Relaxed point defects in Sr2TmBiO6 (P21/c)

Each is one defect in a periodic cell, named by the atoms that it adds and removes. Nearby atoms may have rearranged, and its site needn't be the most stable one. Unless it was free, the lattice is the bulk crystal's, which may come from another functional.

Sr in place of one Bi atom (Bi7O48Sr17Tm8, charge -2, atomic moments summing to 0.9 μB), loosely relaxed in r2SCAN:
80
Lattice="-11.7245 0 0.0106 -5.8413 5.955 8.3407 5.8413 5.955 -8.3407" pbc="T T T"
O -6.554 6.25 -6.403
Sr -3.049 5.644 -6.225
Sr 2.869 5.708 -6.22
O -0.547 6.121 -6.206
O -4.618 4.045 -4.685
O -3.991 7.245 -4.683
O 1.099 4.202 -4.554
O 1.673 7.164 -4.548
Sr -5.873 5.956 -4.162
Bi -0.014 5.954 -4.169
O -1.7 4.746 -3.786
O -1.126 7.707 -3.781
O -7.765 4.673 -3.658
O -7.133 7.864 -3.637
Sr -0.069 3.24 -2.11
Sr -5.95 3.297 -2.146
O 0.521 5.789 -2.131
Sr -2.89 6.201 -2.11
Sr -8.7 6.266 -2.102
Sr -5.913 9.186 -2.061
Sr -0.087 9.206 -2.071
O -9.36 2.723 -2.016
O -3.489 2.81 -2.028
O -3.448 8.74 -2.035
O -9.368 8.835 -2.015
O -5.192 5.659 -1.924
O -1.284 1.762 -0.522
O -1.739 10.605 -0.471
O -7.095 1.783 -0.393
O -7.637 4.697 -0.401
O -1.755 4.689 -0.411
O -7.118 7.708 -0.385
O -1.254 7.703 -0.375
O -7.6 10.635 -0.385
Tm -5.865 0.016 0.014
Tm -0.02 0.022 -0.02
Bi -8.794 2.978 0.007
Bi -2.933 2.977 0.003
Tm -5.845 5.932 0.022
Tm 0.001 5.939 -0.009
Bi -8.795 8.932 0.008
Bi -2.933 8.933 0.001
O -9.95 1.257 0.41
O -4.109 1.264 0.418
O -10.493 4.172 0.406
O -9.99 7.23 0.4
O -10.47 10.158 0.401
O -4.612 10.161 0.376
O -4.58 4.192 0.527
O -4.125 7.259 0.473
O -2.376 3.143 2.033
O -8.227 3.235 2.029
O -8.222 9.03 2.031
O -2.418 9.123 2.037
Sr -5.795 2.714 2.113
Sr -8.845 5.718 2.066
Sr -2.967 5.692 2.101
O -12.201 6.12 2.129
Sr -11.676 8.68 2.075
Sr -5.779 8.659 2.073
Sr -11.637 2.657 2.158
O -6.399 6.13 2.154
O -10.562 4.225 3.828
O -4.697 4.246 3.766
O -9.96 7.068 3.848
O -4.179 7.155 3.763
Tm -8.761 2.989 4.163
Tm -2.923 3.006 4.174
Bi -11.716 5.955 4.177
Bi -5.853 5.955 4.172
Tm -8.783 8.905 4.171
Tm -2.947 8.92 4.181
O -13.471 4.842 4.509
O -12.869 7.687 4.526
O -7.528 4.755 4.579
O -7.011 7.663 4.579
O -11.231 5.792 6.226
O -5.307 5.78 6.19
Sr -8.739 6.217 6.244
Sr -14.587 6.194 6.291

Tm in place of one O atom (Bi8O47Sr16Tm9, charge +1), loosely relaxed in r2SCAN:
80
Lattice="-11.7245 0 0.0106 -5.8413 5.955 8.3407 5.8413 5.955 -8.3407" pbc="T T T"
Tm -5.915 5.924 -8.259
Tm -0.004 5.933 -8.305
Sr 2.759 5.696 -6.208
Sr -2.902 5.675 -6.097
O -6.546 6.014 -6.125
O -0.347 6.023 -6.089
O -4.179 7.132 -4.45
O 1.715 7.273 -4.499
O -4.746 4.245 -4.447
Tm -2.955 2.981 -4.152
Bi -5.918 5.965 -4.157
Tm -2.919 8.933 -4.113
O 1.242 4.282 -4.014
Bi 0.045 6.027 -4.018
O -6.942 7.857 -3.946
O -1.589 4.738 -3.597
O -1.212 7.631 -3.632
O -7.745 4.816 -3.529
O -9.151 9.27 -2.165
Sr -5.832 9.336 -2.15
O -9.383 2.531 -2.144
Sr -0.241 2.907 -2.101
Sr -5.886 3.216 -2.061
O -5.501 5.858 -2.123
Sr -3.044 6.235 -2.12
Sr -8.243 7.04 -2.14
O -3.444 2.74 -2.038
O 0.846 6.23 -1.981
O -3.453 8.823 -2.022
Sr 0.02 9.222 -2.046
Tm -9.445 4.587 -1.776
O -1.88 4.724 -0.505
O -7.915 5.246 -0.454
O -6.768 7.987 -0.374
O -1.285 1.771 -0.26
O -1.18 7.827 -0.339
O -1.787 10.659 -0.333
O -6.785 1.832 -0.235
O -7.712 10.779 -0.162
Tm -0.254 5.903 -0.069
Bi -2.995 2.977 -0.01
O -10.631 4.263 0.038
Tm -5.911 6.046 0.021
Bi -2.932 8.945 -0.006
Bi -8.794 8.969 0.145
Bi -8.701 2.671 0.253
O -4.696 4.199 0.296
O -4.011 7.172 0.323
O -4.059 1.233 0.449
O -10.617 10.132 0.437
O -4.587 10.163 0.391
O -10.074 1.128 0.758
O -2.415 3.297 1.964
Sr -8.851 5.597 2.016
Sr -2.992 5.778 2.048
O -12.125 6.21 2.031
Sr -11.699 2.723 2.067
Sr -5.706 2.694 2.074
O -6.465 6.174 2.12
Sr -5.806 8.741 2.059
Sr -11.775 8.814 2.131
O -2.519 9.109 2.061
O -8.082 3.21 2.242
O -8.172 9.247 2.2
O -10 7.216 3.611
O -10.49 4.285 3.712
O -4.664 4.346 3.677
O -4.277 7.201 3.662
Tm -2.921 3.151 4.048
Bi -11.645 6.026 4.097
Bi -5.914 5.956 4.143
Tm -2.909 8.774 4.116
O -13.374 4.9 4.375
O -12.779 7.769 4.454
O -7.154 7.583 4.568
O -7.497 4.7 4.664
O -11.211 5.845 6.176
O -5.412 5.917 6.225
Sr -14.652 5.943 6.254
Sr -8.714 6.147 6.32

Tm in place of one O atom (Bi8O47Sr16Tm9, charge +3), loosely relaxed in r2SCAN:
80
Lattice="-11.7245 0 0.0106 -5.8413 5.955 8.3407 5.8413 5.955 -8.3407" pbc="T T T"
Sr -2.931 5.74 -6.196
Sr 2.373 5.883 -6.242
O -0.419 6.158 -6.219
Tm -6.618 4.357 -5.987
O -4.944 3.968 -4.707
O 1.092 4.222 -4.602
O 1.608 7.236 -4.397
O -7.76 4.848 -4.282
Bi -0.066 5.961 -4.156
O -3.849 7.12 -4.245
Bi -5.795 6.371 -4.139
O -1.778 4.752 -3.858
O -1.165 7.685 -3.768
O -7.11 7.846 -3.478
Sr -5.92 3.236 -2.155
Sr -0.108 3.211 -2.175
O 0.497 5.706 -2.177
O -5.411 5.798 -2.201
Sr -0.081 9.171 -2.185
O -3.456 2.799 -2.063
Sr -8.742 6.241 -2.135
Sr -2.875 6.252 -2.067
O -9.345 2.738 -2.042
O -9.39 8.937 -1.993
O -3.152 9.136 -1.949
Sr -5.751 9.176 -1.94
O -7.575 4.661 -0.484
O -7.164 1.742 -0.434
O -1.245 1.784 -0.365
O -1.716 4.644 -0.394
O -7.094 7.809 -0.311
O -1.147 7.773 -0.348
O -7.722 10.73 -0.257
Tm 0.113 0.147 -0.206
Tm 0.002 5.901 -0.144
Tm -5.866 5.982 -0.053
Tm -5.929 0.036 -0.019
Bi -8.784 2.979 -0.017
Bi -2.961 2.987 -0.029
Bi -8.826 8.979 -0.011
Bi -2.847 8.961 0.096
O -9.881 7.131 0.218
O -4.224 1.345 0.288
O -10.397 4.249 0.295
O -4.566 4.275 0.349
O -4.077 7.273 0.252
O -1.698 10.879 0.376
O -4.558 10.165 0.462
O -10.057 1.353 0.608
O -10.676 10.184 0.648
O -2.498 3.014 2.039
Sr -11.747 3.124 1.951
O -8.248 3.2 2.024
Sr -8.725 5.673 1.993
Sr -11.159 7.99 2.017
O -8.442 8.979 2.043
Sr -5.781 2.835 2.064
O -12.089 5.777 2.097
Sr -2.966 5.753 2.058
O -6.332 6.102 2.061
Sr -5.917 8.68 2.06
O -2.154 8.748 2.106
O -4.214 7.206 3.702
O -4.675 4.301 3.766
O -10.613 4.082 3.937
O -9.94 6.961 3.857
Bi -5.857 5.99 4.106
Tm -8.719 3.045 4.16
Tm -2.944 3.03 4.194
Bi -11.716 5.85 4.225
Tm -8.844 8.923 4.185
Tm -3.007 8.902 4.193
O -13.477 4.799 4.47
O -12.876 7.615 4.532
O -7.051 7.678 4.501
O -7.481 4.787 4.566
O -5.306 5.815 6.171
Sr -14.52 6.186 6.186
O -11.249 5.729 6.255
Sr -8.776 6.156 6.264

Tm in place of one O atom (Bi8O47Sr16Tm9, charge +5), loosely relaxed in r2SCAN:
80
Lattice="-11.7245 0 0.0106 -5.8413 5.955 8.3407 5.8413 5.955 -8.3407" pbc="T T T"
Sr -2.95 5.791 -6.279
Sr 2.352 6.007 -6.237
O -0.393 6.118 -6.195
O -4.925 4.386 -4.862
O -4.406 7.274 -4.787
O -7.592 5.092 -4.583
O 1.202 4.302 -4.546
O 1.495 7.321 -4.351
Tm -2.872 2.957 -4.097
Bi -0.086 5.955 -4.137
Bi -5.819 6.086 -3.912
O -1.745 4.733 -3.807
O -1.377 7.559 -3.782
O -7.102 7.632 -3.501
Sr -0.026 9.039 -2.285
O -9.241 2.855 -2.093
Sr -0.027 3.273 -2.123
O -5.204 5.586 -2.071
O 0.39 5.817 -2.117
O -3.348 2.847 -2.027
Sr -8.867 6.214 -2.009
Sr -2.759 6.182 -1.951
O -9.322 8.819 -1.987
O -3.409 8.9 -2.008
Sr -5.92 9.231 -1.983
Sr -5.8 3.003 -1.86
O -7.533 4.647 -0.467
O -1.206 1.793 -0.386
O -1.212 7.8 -0.423
O -7.191 1.697 -0.314
O -7.092 7.777 -0.297
O -7.729 10.697 -0.268
O -1.726 4.679 -0.244
Bi -8.787 3.003 -0.032
Bi -2.912 2.974 0.028
Tm -0.014 5.949 -0.028
Tm -5.856 5.968 0.031
Bi -2.93 8.927 0.023
Bi -8.82 8.95 0.012
Tm -5.932 11.897 0.021
O -1.781 10.92 0.109
O -4.272 1.38 0.224
O -10.422 4.257 0.265
O -9.913 7.16 0.322
O -10.03 1.322 0.404
O -4.551 4.236 0.422
O -4.085 7.239 0.369
O -4.565 10.158 0.478
O -10.726 10.199 0.582
Tm -12.503 10.402 1.917
Sr -11.635 3.016 2.01
O -8.349 3.152 2.033
O -2.105 8.838 2.042
Sr -5.857 2.829 2.071
O -2.419 2.824 2.078
Sr -8.788 5.642 2.102
Sr -2.95 5.726 2.076
O -6.39 6.112 2.1
Sr -5.893 8.699 2.104
O -8.501 9.035 2.08
O -12.091 5.898 2.158
Sr -11.095 8.083 2.197
O -4.611 4.295 3.683
O -4.175 7.244 3.699
O -10.542 4.223 3.897
O -9.934 7.063 3.964
Bi -5.821 5.96 4.091
Tm -2.935 8.912 4.126
Tm -14.654 3.003 4.2
Tm -8.8 3.004 4.178
Bi -11.712 5.894 4.254
O -6.986 7.671 4.545
O -13.4 4.722 4.557
O -7.465 4.71 4.565
O -12.818 7.692 4.556
O -5.175 5.714 6.068
Sr -14.461 6.245 6.201
O -11.279 5.801 6.283
Sr -8.793 6.166 6.266
Tm -5.709 6.124 7.953

Tm in place of one O atom (Bi8O47Sr16Tm9, charge +2, atomic moments summing to 1 μB), loosely relaxed in r2SCAN:
80
Lattice="-11.7245 0 0.0106 -5.8413 5.955 8.3407 5.8413 5.955 -8.3407" pbc="T T T"
Tm -0.019 5.94 -8.297
Tm 5.787 5.924 -8.283
Sr 2.766 5.718 -6.234
Sr -2.924 5.697 -6.147
O -0.363 6.009 -6.095
O -6.529 6.051 -6.133
O -4.18 7.137 -4.488
O 1.713 7.254 -4.511
O -4.756 4.253 -4.434
Bi -5.911 5.978 -4.16
Tm -2.953 3.005 -4.134
Tm -2.94 8.925 -4.112
O 1.239 4.257 -4.013
Bi 0.04 6.029 -4.034
O -6.94 7.859 -3.921
O -1.199 7.658 -3.69
O -1.579 4.748 -3.579
O -7.756 4.827 -3.546
O -9.312 2.552 -2.08
Sr -0.254 2.913 -2.076
Sr -5.9 3.234 -2.056
O -5.509 5.883 -2.121
Sr -3.03 6.222 -2.1
Sr -8.18 7.049 -2.087
O -9.146 9.245 -2.149
Sr 0.018 9.204 -2.059
Sr -5.833 9.341 -2.097
O -3.441 2.769 -2.022
O 0.848 6.238 -1.99
O -3.453 8.8 -2.028
Tm -9.415 4.628 -1.942
O -1.829 4.704 -0.483
O -7.847 5.023 -0.496
O -1.789 10.646 -0.367
O -1.316 1.745 -0.262
O -1.183 7.792 -0.346
O -6.798 7.939 -0.328
O -6.894 1.848 -0.227
O -7.702 10.75 -0.162
Tm -0.207 5.897 -0.067
Bi -2.996 2.977 0.004
O -10.543 4.222 -0.007
Tm -5.879 6.021 0.039
Bi -2.929 8.936 -0.01
Bi -8.749 2.759 0.201
Bi -8.821 8.967 0.162
O -4.681 4.201 0.32
O -4.006 7.168 0.338
O -4.596 10.158 0.371
O -4.123 1.271 0.459
O -10.599 10.174 0.466
O -10.076 1.199 0.657
O -2.408 3.277 1.976
O -12.062 6.194 2.032
Sr -11.701 2.725 2.105
Sr -5.743 2.705 2.093
Sr -8.824 5.646 2.127
Sr -2.966 5.759 2.055
O -6.442 6.173 2.122
Sr -5.829 8.747 2.062
Sr -11.75 8.808 2.145
O -2.495 9.127 2.052
O -8.176 3.218 2.178
O -8.199 9.255 2.208
O -4.677 4.33 3.699
O -9.993 7.216 3.69
O -4.251 7.183 3.696
O -10.498 4.288 3.752
Tm -2.928 3.136 4.06
Bi -11.655 6.025 4.119
Bi -5.907 5.959 4.147
Tm -2.898 8.75 4.078
O -13.393 4.908 4.365
O -12.776 7.779 4.443
O -7.538 4.725 4.579
O -7.139 7.6 4.556
O -11.246 5.862 6.201
O -5.424 5.901 6.222
Sr -14.658 5.922 6.269
Sr -8.733 6.157 6.286

Tm in place of one O atom (Bi8O47Sr16Tm9, charge +4, atomic moments summing to 0.9 μB), relaxed in r2SCAN:
80
Lattice="-11.7245 0 0.0106 -5.8413 5.955 8.3407 5.8413 5.955 -8.3407" pbc="T T T"
Sr -2.937 5.741 -6.234
Sr 2.359 5.946 -6.245
O -0.407 6.133 -6.206
O -4.916 4.146 -4.769
O 1.148 4.256 -4.572
O -7.701 4.948 -4.429
O -3.963 7.116 -4.353
O 1.561 7.274 -4.381
Tm -2.958 2.976 -4.13
Bi -0.069 5.96 -4.146
Bi -5.791 6.168 -4.03
O -1.76 4.744 -3.848
O -1.243 7.641 -3.768
O -7.088 7.746 -3.557
Sr -0.07 3.243 -2.159
O 0.459 5.754 -2.152
Sr -0.049 9.128 -2.222
O -9.293 2.783 -2.06
O -3.423 2.818 -2.056
O -5.341 5.675 -2.126
Sr -8.794 6.232 -2.087
Sr -2.845 6.246 -2.06
Sr -5.877 3.112 -1.986
O -9.354 8.879 -2.002
O -3.243 9.083 -1.973
Sr -5.812 9.184 -1.987
O -7.574 4.655 -0.459
O -7.194 1.712 -0.364
O -1.232 1.804 -0.383
O -1.749 4.682 -0.355
O -1.172 7.796 -0.38
O -7.1 7.79 -0.334
O -7.74 10.718 -0.25
Tm -0.021 5.92 -0.1
Tm -5.936 0.007 0.002
Bi -8.801 2.989 -0.01
Bi -2.948 2.993 -0.017
Tm -5.866 5.975 -0.012
Bi -8.823 8.959 -0.011
Bi -2.886 8.946 0.061
O -4.253 1.365 0.247
O -10.432 4.243 0.283
O -9.901 7.139 0.251
O -4.082 7.257 0.284
O -1.743 10.925 0.275
O -4.578 4.249 0.389
O -4.562 10.161 0.475
O -10.068 1.348 0.572
O -10.72 10.193 0.623
O -2.469 2.953 2.042
Sr -11.707 3.076 1.999
O -8.29 3.198 2.034
Sr -8.74 5.669 2.032
Sr -5.815 2.826 2.072
Sr -2.963 5.734 2.061
O -12.083 5.814 2.122
O -6.349 6.129 2.08
Sr -11.122 8.022 2.098
Sr -5.912 8.701 2.088
O -2.123 8.783 2.073
O -8.472 8.976 2.05
Tm -12.467 10.342 2.121
O -4.652 4.304 3.736
O -4.18 7.228 3.706
O -10.592 4.126 3.942
O -9.935 6.998 3.906
Bi -5.837 5.993 4.101
Tm -8.738 3.044 4.17
Tm -2.936 3.017 4.181
Bi -11.715 5.866 4.239
Tm -2.958 8.915 4.166
O -13.449 4.769 4.498
O -12.839 7.652 4.539
O -7.022 7.692 4.512
O -7.469 4.774 4.564
O -5.247 5.788 6.128
Sr -14.492 6.207 6.186
O -11.277 5.754 6.27
Sr -8.79 6.156 6.269
Tm -5.724 6.13 8.056

Tm in place of one Bi atom (Bi7O48Sr16Tm9, charge -2), loosely relaxed in r2SCAN:
80
Lattice="-11.7245 0 0.0106 -5.8413 5.955 8.3407 5.8413 5.955 -8.3407" pbc="T T T"
Tm -0.023 5.954 -8.329
O -6.414 6.14 -6.288
Sr -3.077 5.685 -6.189
Sr 2.928 5.712 -6.207
O -0.564 6.125 -6.205
O -4.65 4.171 -4.575
O 1.12 4.217 -4.56
O -4.111 7.205 -4.568
O 1.668 7.166 -4.563
Tm -2.961 2.98 -4.17
Tm -5.874 5.956 -4.163
Bi -0.013 5.955 -4.169
Tm -8.787 8.931 -4.157
Tm -2.944 8.911 -4.181
Tm -8.806 2.999 -4.146
O -7.643 4.71 -3.767
O -1.694 4.745 -3.771
O -1.148 7.691 -3.776
O -7.1 7.739 -3.748
Sr -0.075 3.236 -2.099
Sr -5.938 3.306 -2.142
O 0.539 5.785 -2.131
Sr -8.672 6.225 -2.139
Sr -2.95 6.197 -2.122
Sr -5.929 9.136 -2.115
Sr -0.078 9.2 -2.082
O -9.348 2.765 -2.022
O -3.472 2.809 -2.03
O -5.334 5.766 -2.04
O -9.345 8.795 -2.024
O -3.449 8.763 -2.034
O -1.263 1.766 -0.451
O -7.096 1.78 -0.399
O -7.636 4.694 -0.396
O -1.764 4.696 -0.41
O -7.115 7.719 -0.382
O -1.252 7.715 -0.393
O -7.606 10.634 -0.406
O -1.747 10.627 -0.432
Tm -0.012 0.009 0.012
Bi -8.794 2.978 0.007
Bi -2.933 2.977 0.002
Tm -5.853 5.946 -0.01
Tm 0 5.957 -0.006
Bi -8.794 8.932 0.008
Bi -2.934 8.933 0
O -9.954 1.261 0.408
O -4.1 1.258 0.417
O -10.493 4.175 0.413
O -9.983 7.231 0.419
O -4.115 7.234 0.433
O -10.473 10.146 0.398
O -4.616 10.148 0.394
O -4.603 4.187 0.454
O -2.391 3.144 2.034
O -8.241 3.191 2.036
O -8.245 9.072 2.04
O -2.418 9.102 2.036
Sr -5.791 2.72 2.104
Sr -8.843 5.707 2.082
Sr -2.984 5.701 2.098
O -12.231 6.143 2.137
O -6.386 6.128 2.139
Sr -11.66 8.731 2.132
Sr -5.788 8.663 2.085
Sr -11.647 2.647 2.156
O -10.546 4.241 3.79
O -4.683 4.246 3.769
O -9.998 7.122 3.816
O -4.173 7.163 3.777
Bi -11.714 5.956 4.178
Bi -5.854 5.955 4.17
O -13.432 4.789 4.539
O -7.534 4.747 4.566
O -12.886 7.671 4.564
O -7.023 7.664 4.577
O -11.202 5.77 6.219
O -5.319 5.782 6.203
Sr -8.725 6.207 6.245
Sr -14.586 6.204 6.273

Tm in place of one Bi atom (Bi7O48Sr16Tm9, charge -1, atomic moments summing to 0.9 μB), relaxed in r2SCAN:
80
Lattice="-11.7245 0 0.0106 -5.8413 5.955 8.3407 5.8413 5.955 -8.3407" pbc="T T T"
Tm -0.023 5.954 -8.33
O -6.413 6.145 -6.278
Sr -3.051 5.686 -6.211
Sr 2.902 5.714 -6.231
O -0.552 6.121 -6.205
O -4.653 4.183 -4.572
O 1.14 4.228 -4.558
O -4.126 7.203 -4.568
O 1.671 7.168 -4.557
Tm 2.916 2.982 -4.167
Tm -5.874 5.956 -4.163
Bi -0.013 5.955 -4.169
O -7.626 4.71 -3.765
O -1.696 4.742 -3.778
O -7.096 7.727 -3.751
O -1.165 7.682 -3.778
Sr -0.068 3.235 -2.091
Sr -5.941 3.276 -2.116
O 0.527 5.79 -2.132
Sr -8.698 6.223 -2.115
Sr -2.924 6.196 -2.103
Sr -5.932 9.16 -2.102
Sr -0.075 9.187 -2.08
O -9.332 2.779 -2.027
O -3.47 2.817 -2.032
O -5.334 5.763 -2.049
O -9.334 8.79 -2.027
O -3.455 8.76 -2.035
O -7.104 1.773 -0.387
O -1.265 1.76 -0.44
O -7.626 4.691 -0.393
O -1.757 4.69 -0.404
O -7.116 7.715 -0.384
O -1.255 7.711 -0.389
O -7.606 10.632 -0.398
O -1.746 10.625 -0.428
Tm -0.009 0.007 -0.005
Bi -8.795 2.978 0.006
Bi -2.932 2.977 0.002
Tm -5.855 5.948 0.008
Tm -0.001 5.956 -0.007
Bi -8.795 8.932 0.008
Bi -2.933 8.933 0.001
O -9.963 1.264 0.406
O -4.108 1.264 0.408
O -10.486 4.182 0.402
O -4.601 4.193 0.444
O -9.984 7.233 0.412
O -4.118 7.238 0.43
O -10.473 10.151 0.4
O -4.611 10.152 0.39
O -2.395 3.136 2.036
O -8.257 3.177 2.04
O -8.256 9.075 2.042
O -2.411 9.105 2.037
Sr -11.648 2.678 2.131
Sr -5.796 2.719 2.096
Sr -8.852 5.708 2.081
Sr -2.976 5.702 2.091
O -12.222 6.135 2.135
O -6.388 6.131 2.145
Sr -11.657 8.707 2.117
Sr -5.79 8.678 2.083
O -10.547 4.238 3.795
O -4.681 4.251 3.763
O -10.002 7.126 3.818
O -4.175 7.168 3.777
Tm -14.642 2.987 4.182
Tm -8.782 2.973 4.17
Bi -11.716 5.955 4.176
Bi -5.853 5.955 4.173
Tm -8.789 8.923 4.173
O -13.429 4.784 4.539
O -7.531 4.742 4.564
O -12.884 7.673 4.559
O -7.025 7.659 4.581
O -11.21 5.778 6.22
O -5.318 5.778 6.199
Sr -14.581 6.203 6.274
Sr -8.729 6.207 6.253

Bi in place of one O atom (Bi9O47Sr16Tm8, charge +1), loosely relaxed in r2SCAN:
80
Lattice="-11.7245 0 0.0106 -5.8413 5.955 8.3407 5.8413 5.955 -8.3407" pbc="T T T"
Tm -0.121 5.952 -8.312
Sr 2.825 5.635 -6.364
Sr -3.079 5.58 -6.271
O -0.729 6.293 -6.249
O -6.452 5.952 -6.109
O 1.175 4.244 -4.983
O 1.581 7.247 -4.956
O -4.686 4.178 -4.589
Bi 0.05 5.896 -4.373
O -4.151 7.081 -4.4
Tm -2.954 2.985 -4.166
Tm 2.854 3.008 -4.166
Bi -5.86 5.803 -4.091
Tm 2.793 8.806 -4.086
Tm -2.87 8.872 -4.131
O -1.636 4.72 -3.846
O -7.481 4.585 -3.681
O -7.087 7.546 -3.711
O -1.027 7.494 -3.313
O 0.993 5.347 -2.559
Sr -0.085 3.108 -2.277
O -9.875 8.217 -2.178
O -9.384 2.725 -2.108
O -5.297 5.628 -2.114
Sr -2.929 6.133 -2.089
Sr -0.2 9.678 -2.057
O -3.21 2.922 -1.96
Sr -5.94 3.084 -2.026
O -3.381 8.836 -2.033
Sr -5.887 9.166 -2.005
Sr -8.406 6.018 -1.94
Tm 0.273 6.884 -1.358
O -1.179 5.096 -0.648
O -7.223 1.719 -0.355
O -7.263 4.533 -0.371
O -6.918 7.644 -0.415
O -7.631 10.589 -0.391
O -1.082 8.08 -0.312
O -1.88 10.861 -0.347
O -0.973 2.096 -0.112
Tm -5.739 5.94 -0.01
Bi -8.825 8.85 -0.003
Bi -2.925 9.007 0.003
Tm -11.715 0.081 0.1
Bi -2.856 2.925 0.1
Bi -8.857 3.029 0.07
O -4.106 1.282 0.291
O -10.199 6.295 0.304
O -3.937 7.194 0.297
O -4.679 10.143 0.317
O -10.615 10.203 0.309
O -4.329 4.303 0.438
O -10.045 1.23 0.68
Bi -11.573 4.822 0.941
Sr -5.859 8.625 1.941
Sr -5.82 2.869 1.959
Sr -11.726 8.722 2.035
O -2.421 9.094 2.035
O -2.266 3.307 2.102
O -6.201 6.017 2.122
O -8.317 8.955 2.116
O -8.168 3.25 2.224
Sr -3.089 5.787 2.19
O -12.403 6.247 2.239
Sr -8.624 5.808 2.333
Sr -11.685 2.322 2.508
O -10.527 4.261 3.704
O -4.25 7.252 3.748
O -4.667 4.276 3.916
O -10.105 7.148 3.918
Bi -5.834 6.003 4.18
Bi -11.785 5.916 4.273
O -7.142 7.586 4.454
O -7.542 4.781 4.59
O -13.009 7.572 4.628
O -13.402 4.602 4.695
O -5.411 6.086 6.248
Sr -8.828 6.214 6.224
O -11.23 5.802 6.27
Sr -14.597 6.275 6.337

Bi in place of one O atom (Bi9O47Sr16Tm8, charge +3), loosely relaxed in r2SCAN:
80
Lattice="-11.7245 0 0.0106 -5.8413 5.955 8.3407 5.8413 5.955 -8.3407" pbc="T T T"
Sr -2.894 5.747 -6.276
Sr 2.337 5.831 -6.248
O -0.396 6.159 -6.221
Bi -6.528 4.775 -5.955
O -4.978 3.961 -4.766
O 1.103 4.23 -4.601
O -3.909 7.163 -4.534
O 1.623 7.199 -4.403
Bi -0.068 5.953 -4.15
O -7.722 4.862 -4.123
Tm -8.836 8.966 -4.098
O -1.789 4.755 -3.889
Bi -5.739 6.431 -3.815
O -1.16 7.679 -3.742
O -7.135 7.884 -3.325
Sr -0.082 3.179 -2.159
O 0.439 5.689 -2.157
O -9.291 2.813 -2.068
O -3.453 2.826 -2.053
Sr -5.924 3.197 -2.135
Sr -8.815 6.216 -2.08
Sr -2.735 6.226 -2.053
Sr -0.113 9.191 -2.096
O -5.139 5.731 -1.999
O -3.387 8.787 -2.012
O -9.434 8.863 -1.971
Sr -5.861 9.302 -1.868
O -7.533 4.664 -0.498
O -7.152 1.748 -0.439
O -1.707 4.607 -0.383
O -1.26 1.735 -0.349
O -1.215 7.687 -0.316
O -7.097 7.766 -0.285
O -7.677 10.688 -0.306
O -1.712 10.697 -0.328
Tm 0.004 5.866 -0.094
Tm -5.92 0.053 -0.021
Bi -8.762 2.993 -0.026
Bi -2.951 2.973 0.004
Tm -5.838 5.976 0.039
Bi -8.829 8.945 0.007
Bi -2.885 8.956 0.003
O -4.217 1.342 0.313
O -10.4 4.22 0.306
O -9.924 7.13 0.289
O -4.573 10.188 0.413
O -10.026 1.316 0.467
O -4.536 4.262 0.481
O -4.087 7.319 0.507
O -10.628 10.157 0.551
Sr -11.664 3.027 1.998
O -8.255 3.193 2.016
Sr -8.793 5.683 2.042
Sr -11.392 8.064 1.995
O -8.392 9.047 2.043
Sr -5.792 2.818 2.112
O -2.43 2.948 2.075
Sr -2.972 5.663 2.113
O -12.127 5.752 2.108
O -6.392 6.094 2.11
Sr -5.889 8.68 2.062
O -2.115 9.137 2.054
O -4.214 7.223 3.693
O -4.654 4.299 3.763
O -9.994 7.029 3.81
O -10.567 4.143 3.921
Bi -5.853 5.983 4.114
Tm -8.725 3.025 4.18
Bi -11.719 5.863 4.21
Tm -8.841 8.907 4.159
Tm -2.974 8.913 4.163
O -13.458 4.779 4.525
O -12.899 7.62 4.456
O -7.075 7.665 4.525
O -7.47 4.758 4.608
O -5.221 5.855 6.122
O -11.252 5.831 6.241
Sr -14.498 6.228 6.204
Sr -8.77 6.204 6.243
Tm -5.748 6.054 8.062

Bi in place of one O atom (Bi9O47Sr16Tm8, charge +5), loosely relaxed in r2SCAN:
80
Lattice="-11.7245 0 0.0106 -5.8413 5.955 8.3407 5.8413 5.955 -8.3407" pbc="T T T"
Bi -6.574 4.915 -6.432
Sr -2.948 5.789 -6.291
Sr 2.306 5.969 -6.189
O -0.397 6.12 -6.193
O -4.985 4.384 -4.859
O -4.382 7.223 -4.722
O 1.186 4.297 -4.528
O 1.515 7.279 -4.336
Tm -8.787 2.995 -4.164
Bi -0.101 5.955 -4.128
Tm 2.888 8.949 -4.142
O -7.571 4.959 -4.034
O -1.772 4.732 -3.832
Bi -5.809 6.088 -3.775
O -1.34 7.579 -3.746
O -7.071 7.687 -3.576
Sr -0.077 9.076 -2.17
O -9.26 2.846 -2.074
Sr -0.048 3.274 -2.143
O 0.362 5.79 -2.105
O -3.399 2.836 -2.048
O -5.098 5.588 -1.984
Sr -8.872 6.157 -2.041
O -9.359 8.799 -1.965
O -3.424 8.796 -2.009
Sr -5.905 9.245 -2.014
Sr -5.857 3.046 -1.933
Sr -2.705 6.182 -1.94
O -1.25 1.746 -0.446
O -7.522 4.646 -0.434
O -7.058 7.748 -0.357
O -7.178 1.701 -0.332
O -1.709 4.628 -0.263
O -1.224 7.735 -0.304
O -7.732 10.676 -0.276
O -1.701 10.755 -0.256
Bi -8.781 2.996 -0.019
Bi -2.931 2.952 0.011
Tm 0.001 5.902 -0.007
Bi -8.763 8.886 0.01
Bi -2.903 8.955 0.001
Tm -5.926 11.896 0.013
Tm -5.833 5.963 0.065
O -4.254 1.342 0.254
O -10.416 4.232 0.313
O -10.027 1.311 0.388
O -9.93 7.169 0.362
O -4.54 4.232 0.451
O -4.068 7.301 0.509
O -4.539 10.188 0.473
O -10.8 10.255 0.602
O -8.345 3.11 2.046
Sr -5.857 2.812 2.066
O -2.43 2.798 2.068
Sr -11.645 2.959 2.063
Sr -8.824 5.641 2.113
Sr -2.954 5.649 2.087
O -6.427 6.14 2.102
Sr -11.33 8.168 2.139
Sr -5.849 8.708 2.11
O -8.457 9.076 2.057
O -2.012 9.261 2.052
O -12.13 5.867 2.157
O -4.605 4.291 3.627
O -4.164 7.266 3.671
O -10.515 4.227 3.904
O -9.992 7.098 3.89
Bi -5.807 5.957 4.067
Tm -8.785 2.989 4.189
Bi -11.714 5.889 4.228
Tm -8.738 8.885 4.209
O -13.389 4.694 4.55
O -12.854 7.658 4.503
O -7.448 4.703 4.569
O -7.008 7.649 4.563
O -5.072 5.683 5.997
Sr -14.411 6.245 6.187
Sr -8.801 6.172 6.229
O -11.299 5.813 6.267
Tm -5.689 6.165 7.832
